Relaxed surfaces of Th3FeNiN5 (C2/m)

Miller indices refer to the conventional cell with roughly a = 20.7 Å, b = 3.5 Å, c = 7.6 Å, beta = 100.6°. A slab's termination, or an adsorbate's site, needn't be the most stable one. Unless it was free, the lattice is the bulk crystal's, which may come from another functional.

A (100) slab (4 Fe, 20 N, 4 Ni and 12 Th atoms, net moment 13.7 μB), relaxed in r2SCAN+rVV10:
40
Lattice="3.4676 0 0 0 7.5954 0 0 0 34.246" pbc="T T F"
N 0 5.698 7.873
N 0 1.9 7.971
Th 1.734 3.837 8.193
Th 1.734 7.559 8.194
N 0 0.017 9.932
N 0 3.784 9.932
Fe 0 1.9 9.988
Ni 0 5.698 9.956
N 0 1.9 11.902
N 0 5.699 11.944
Th 1.734 3.825 11.965
Th 1.734 7.571 11.967
Ni 0 1.899 13.933
N 0 3.834 13.912
Fe 0 5.699 13.924
N 0 7.562 13.917
Th 1.734 0.006 15.742
Th 1.734 3.795 15.733
N 0 1.901 16.085
N 0 5.696 16.075
N 1.734 0.002 18.171
N 1.734 3.797 18.161
Th 0 1.904 18.513
Th 0 5.692 18.504
Fe 1.734 -0.001 20.321
N 1.734 1.865 20.334
Ni 1.734 3.799 20.313
N 1.734 5.731 20.329
N 1.734 -0.001 22.302
Th 0 1.873 22.281
N 1.734 3.798 22.344
Th 0 5.723 22.279
Ni 1.734 0 24.29
N 1.734 1.914 24.314
Fe 1.734 3.798 24.258
N 1.734 5.682 24.314
Th 0 1.861 26.052
Th 0 5.735 26.052
N 1.734 3.798 26.275
N 1.734 0 26.373

A (11-2) slab (8 Fe, 40 N, 8 Ni and 24 Th atoms, net moment 25.5 μB), relaxed in r2SCAN+rVV10:
80
Lattice="10.2852 0 0 -2.571 10.3514 0 0 0 25.8208" pbc="T T F"
N -0.304 1.946 8.125
N 2.259 8.402 8.13
Fe 1.305 1.921 9.017
Th 9.137 3.795 9.044
Fe 3.873 8.501 9.005
Th 9.125 0.085 9.082
Th 4.018 3.829 9.136
Th 6.585 6.522 9.116
Th 1.433 6.55 9.053
Th 1.369 10.263 9.084
N 6.413 0.046 9.227
Ni 6.335 2.006 9.221
N 1.306 4.035 9.188
N 6.401 4.097 9.174
N 3.88 6.212 9.202
N -1.34 6.31 9.175
Ni -1.38 8.356 9.228
N -1.281 10.331 9.243
N 2.781 2.03 10.238
N 5.348 8.335 10.209
N 8.005 2.023 10.358
N 0.295 8.322 10.36
N 9.358 0.057 11.532
N 4.187 4.159 11.54
N 6.75 6.214 11.515
N 1.637 10.293 11.531
Th 6.768 0.014 11.628
Ni 4.196 1.972 11.586
Th 1.633 3.756 11.632
Th 6.761 3.765 11.609
N -0.927 4.112 11.593
N 1.641 6.221 11.611
Th -0.947 6.567 11.605
Th 4.197 6.614 11.618
Ni 6.764 8.372 11.576
Th -0.952 10.342 11.637
Fe 9.325 1.973 11.654
Fe 1.61 8.385 11.652
N 0.45 1.965 12.912
N 5.624 1.952 12.91
N 3.023 8.399 12.911
N 8.197 8.386 12.908
Th 9.599 0.01 14.184
Ni 1.882 1.98 14.245
Fe 7.037 1.967 14.169
Th 4.449 3.738 14.203
Th -0.691 3.785 14.216
N 7.006 4.131 14.21
N -0.711 6.24 14.228
Th 1.886 6.586 14.212
Th 7.014 6.595 14.189
Fe -0.678 8.379 14.167
Ni 4.451 8.379 14.235
Th 1.879 10.337 14.193
N 7.01 0.058 14.289
N 1.896 4.138 14.305
N 4.46 6.193 14.281
N -0.711 10.295 14.289
N 8.352 2.029 15.461
N 0.642 8.329 15.463
N 3.299 2.017 15.612
N 5.866 8.322 15.583
N 9.928 0.021 16.578
Ni -0.258 1.996 16.592
N -0.299 4.041 16.646
N 4.767 4.14 16.619
N 2.246 6.255 16.647
N 7.341 6.316 16.632
Ni 2.312 8.345 16.6
N 2.234 10.306 16.594
Th 7.278 0.089 16.737
Th 2.062 3.829 16.705
Th 4.629 6.523 16.685
Th -0.478 10.267 16.739
Fe 4.774 1.851 16.816
Th 7.214 3.801 16.767
Th -0.49 6.557 16.777
Fe 7.342 8.43 16.804
N 6.388 1.95 17.691
N -1.334 8.405 17.696

A (510) slab (8 Fe, 40 N, 8 Ni and 24 Th atoms, net moment 26.2 μB), relaxed in r2SCAN+rVV10:
80
Lattice="7.5954 0 0 -1.8985 13.5019 0 0 0 26.2699" pbc="T T F"
N 1.893 2.982 8.194
N 5.702 3.008 8.169
N 3.797 10.979 8.319
Th -0.016 1.858 8.787
Th 3.813 1.878 8.798
Th 1.974 10.17 9.236
Th 5.619 10.167 9.238
Fe 0.002 12.714 9.183
N 1.857 12.702 9.173
Ni 3.798 12.671 9.17
N 5.741 12.694 9.173
Th 1.875 5.013 9.313
Th 5.723 5.027 9.308
N 1.922 7.424 9.263
N 5.672 7.437 9.264
Ni 0.002 7.485 9.414
Fe 3.796 7.487 9.437
N -0.013 3.664 10.4
N 3.809 3.682 10.403
N 5.697 0.871 10.462
N 1.9 0.913 10.605
N 0.005 9.091 10.625
N 3.793 9.119 10.577
Th 1.903 13.102 11.567
Th 5.693 13.102 11.569
Ni -0.001 5.291 11.817
N 1.931 5.303 11.79
Fe 3.799 5.348 11.786
N 5.665 5.291 11.806
Fe -0.002 10.547 11.777
N 1.896 10.611 11.756
N 5.701 10.589 11.769
Th 1.888 7.929 11.851
Th 5.708 7.933 11.854
Ni 3.8 10.577 11.864
Th 1.893 2.814 11.979
Th 5.702 2.814 11.963
N -0.017 1.492 13.106
N 3.812 1.49 13.132
N 0.001 6.842 13.134
N 3.797 6.804 13.136
N -0.014 12.155 13.138
N 3.815 12.154 13.164
Th 1.906 10.831 14.291
Th 5.692 10.832 14.307
Ni -0.002 3.069 14.406
Th 1.91 5.716 14.419
Th 5.686 5.713 14.416
N 1.903 3.034 14.513
Fe 3.8 3.099 14.493
N 5.693 3.057 14.501
Fe -0.001 8.298 14.484
N 1.867 8.343 14.48
Ni 3.799 8.354 14.453
N 5.728 8.355 14.464
Th 1.895 0.544 14.703
Th 5.701 0.544 14.701
N 3.793 4.554 15.644
N 0.005 4.527 15.692
N 1.898 12.733 15.665
N 5.696 12.775 15.808
N -0.011 9.963 15.867
N 3.811 9.982 15.869
Fe 0.002 6.159 16.833
Ni 3.797 6.161 16.856
Th 1.824 3.475 17.034
Th 5.775 3.479 17.032
N 1.876 6.221 17.007
N 5.721 6.209 17.005
Th 1.923 8.633 16.957
Th 5.671 8.618 16.962
N 1.941 0.943 17.097
Fe 3.797 0.931 17.087
Ni 0 0.975 17.1
N 5.653 0.952 17.097
Th -0.014 11.768 17.472
Th 3.814 11.788 17.483
N 0.001 2.667 17.951
N 5.692 10.637 18.101
N 1.905 10.664 18.076

A (310) slab (8 Fe, 40 N, 8 Ni and 24 Th atoms, net moment 26.4 μB), relaxed in r2SCAN+rVV10:
80
Lattice="7.5954 0 0 -1.8985 11.5847 0 0 0 28.0312" pbc="T T F"
Th -0.047 3.942 8.041
Th 3.843 3.963 8.069
N 0.006 11.396 8.297
Fe 1.901 1.576 8.693
Ni 5.695 1.588 8.9
N -0.004 1.689 8.867
N 3.801 1.699 8.891
N 0.009 5.83 9.116
N 3.791 5.851 9.169
N 1.896 3.567 9.387
Th 1.86 10.828 9.437
Th 5.742 10.822 9.43
N 5.699 3.691 9.48
Fe 3.798 8.407 10.001
Ni 0.001 8.3 10.107
N 1.925 8.317 10.069
N 5.671 8.336 10.052
Th 1.876 5.942 10.498
Th 5.722 5.954 10.513
N 0.004 10.086 10.992
N 3.794 10.05 11.019
Th -0.008 2.579 11.129
Th 3.805 2.591 11.144
N 0.024 0.217 11.835
N 3.774 0.233 11.831
Ni 5.696 0.251 11.846
Fe 1.9 0.214 11.855
N -0.002 4.721 12.206
N 3.801 4.788 12.242
Th 1.898 9.231 12.48
Th 5.698 9.235 12.481
N 1.898 2.152 12.749
N 5.697 2.163 12.732
N 1.927 6.727 13.03
N 5.669 6.73 13.047
Ni 0.002 6.684 13.08
Fe 3.796 6.714 13.083
Th 1.88 4.354 13.789
Th 5.715 4.364 13.796
N 3.796 8.441 13.955
N 0.003 8.501 14.076
Th -0.018 0.993 14.235
Th 3.817 1.003 14.242
Fe 0.002 10.228 14.949
N 1.871 10.214 15.001
N 5.725 10.212 14.984
Ni 3.796 10.258 14.951
N 0 3.194 15.299
N 3.799 3.205 15.282
Th 1.9 7.711 15.551
Th 5.696 7.707 15.55
N 1.896 0.569 15.789
N 5.699 0.636 15.826
Ni 0.001 5.107 16.185
N 1.923 5.124 16.2
Fe 3.797 5.143 16.176
N 5.672 5.14 16.196
Th 1.892 2.766 16.887
Th 5.705 2.778 16.902
N 0.004 6.892 17.013
N 3.794 6.856 17.039
Th 1.922 11 17.534
Th 5.672 10.988 17.519
Ni 3.797 8.642 17.924
Fe 0 8.534 18.03
N 1.873 8.625 17.963
N 5.723 8.606 17.979
N -0.002 1.666 18.551
N 3.801 1.79 18.644
Th 1.939 6.114 18.594
Th 5.652 6.12 18.601
N 0.008 11.091 18.862
N 3.789 11.112 18.915
N 1.896 3.658 19.141
Ni 0.002 3.769 19.131
N 5.7 3.668 19.164
Fe 3.796 3.781 19.339
N 3.792 5.546 19.735
Th 1.854 1.394 19.962
Th 5.744 1.415 19.99
